Relaxed structures from a DFT study of gaseous Nb(NMe2)4; name: tetrakis(dimethylamido)niobium

They can include metastable forms and fragments. An ion may have rearranged or come apart. Learned potentials proposed many of the starting structures.

The neutral form of Nb(NMe2)4 (8 C, 24 H, 4 N and 1 Nb atoms, doublet), relaxed in ωB97X-D3(BJ):
37
pbc="F F F"
Nb -0.001 0 0
C 1.012 2.756 0.763
N 0.049 1.704 1.028
C -0.642 1.883 2.29
H 1.54 2.563 -0.184
H 0.52 3.745 0.677
H 1.773 2.835 1.566
H 0.06 1.931 3.146
H -1.335 1.045 2.469
H -1.238 2.817 2.299
C -2.072 -2.215 -0.059
N -1.816 -0.803 0.152
C -3.031 -0.011 0.17
H -1.123 -2.774 -0.102
H -2.619 -2.402 -1.004
H -2.677 -2.646 0.764
H -3.696 -0.305 1.006
H -2.789 1.057 0.296
H -3.612 -0.12 -0.767
C 0.929 -0.634 -2.818
N 0.421 0.375 -1.909
C -0.03 1.571 -2.596
H 1.819 -0.273 -3.371
H 0.173 -0.934 -3.571
H 1.226 -1.537 -2.261
H -0.44 2.295 -1.874
H 0.801 2.069 -3.134
H -0.82 1.349 -3.341
C 1.089 -2.111 1.887
N 1.342 -1.275 0.729
C 2.745 -1.238 0.362
H 1.357 -3.168 1.693
H 1.668 -1.781 2.773
H 0.02 -2.082 2.153
H 2.898 -0.566 -0.497
H 3.383 -0.878 1.194
H 3.116 -2.242 0.073

The cation of Nb(NMe2)4 (8 C, 24 H, 4 N and 1 Nb atoms, charge +1, singlet), relaxed in ωB97X-D3(BJ):
37
pbc="F F F"
Nb 0.009 0.005 0.011
C 0.767 -0.617 -2.895
N 0.521 -1.047 -1.524
C 0.829 -2.456 -1.282
H 1.829 -0.748 -3.163
H 0.508 0.445 -3.017
H 0.158 -1.208 -3.599
H 0.198 -3.104 -1.913
H 1.887 -2.676 -1.505
H 0.636 -2.724 -0.229
C -2.74 -1.391 -0.163
N -1.838 -0.393 0.392
C -2.475 0.551 1.311
H -3.55 -0.911 -0.739
H -2.191 -2.068 -0.833
H -3.198 -1.989 0.643
H -2.891 0.022 2.185
H -1.743 1.288 1.686
H -3.29 1.103 0.813
C 1.189 2.851 0.147
N 0.247 1.88 -0.394
C -0.754 2.454 -1.291
H 0.662 3.626 0.73
H 1.741 3.349 -0.668
H 1.914 2.356 0.808
H -0.272 2.9 -2.178
H -1.454 1.678 -1.647
H -1.343 3.236 -0.782
C 2.493 -0.473 1.288
N 1.056 -0.466 1.56
C 0.687 -0.925 2.891
H 2.698 -0.138 0.254
H 2.916 -1.485 1.404
H 3.025 0.214 1.968
H 1.159 -0.292 3.662
H -0.403 -0.88 3.019
H 1.016 -1.966 3.051

The anion of Nb(NMe2)4 (8 C, 24 H, 4 N and 1 Nb atoms, charge -1, singlet), relaxed in ωB97X-D3(BJ):
37
pbc="F F F"
Nb 0.004 0.004 0.001
C 1.808 2.112 0.733
N 0.425 1.758 0.943
C -0.28 2.692 1.763
H 2.302 1.351 0.097
H 1.931 3.091 0.215
H 2.39 2.163 1.682
H 0.165 2.795 2.783
H -1.324 2.361 1.887
H -0.3 3.721 1.328
C -1.436 -2.289 -0.951
N -1.692 -1.109 -0.162
C -3.048 -1.007 0.279
H -0.374 -2.31 -1.268
H -2.048 -2.329 -1.882
H -1.62 -3.234 -0.391
H -3.359 -1.866 0.921
H -3.176 -0.085 0.87
H -3.777 -0.971 -0.567
C 1.035 0.36 -3.039
N 0.173 0.625 -1.93
C -0.9 1.536 -2.245
H 1.531 1.282 -3.43
H 0.498 -0.096 -3.905
H 1.828 -0.34 -2.731
H -1.537 1.695 -1.352
H -0.537 2.542 -2.56
H -1.569 1.156 -3.051
C 0.531 -1.356 2.468
N 1.11 -1.259 1.15
C 2.291 -2.048 0.991
H 0.214 -2.392 2.728
H 1.222 -1.008 3.271
H -0.376 -0.722 2.532
H 2.681 -1.928 -0.033
H 3.105 -1.757 1.699
H 2.11 -3.138 1.159
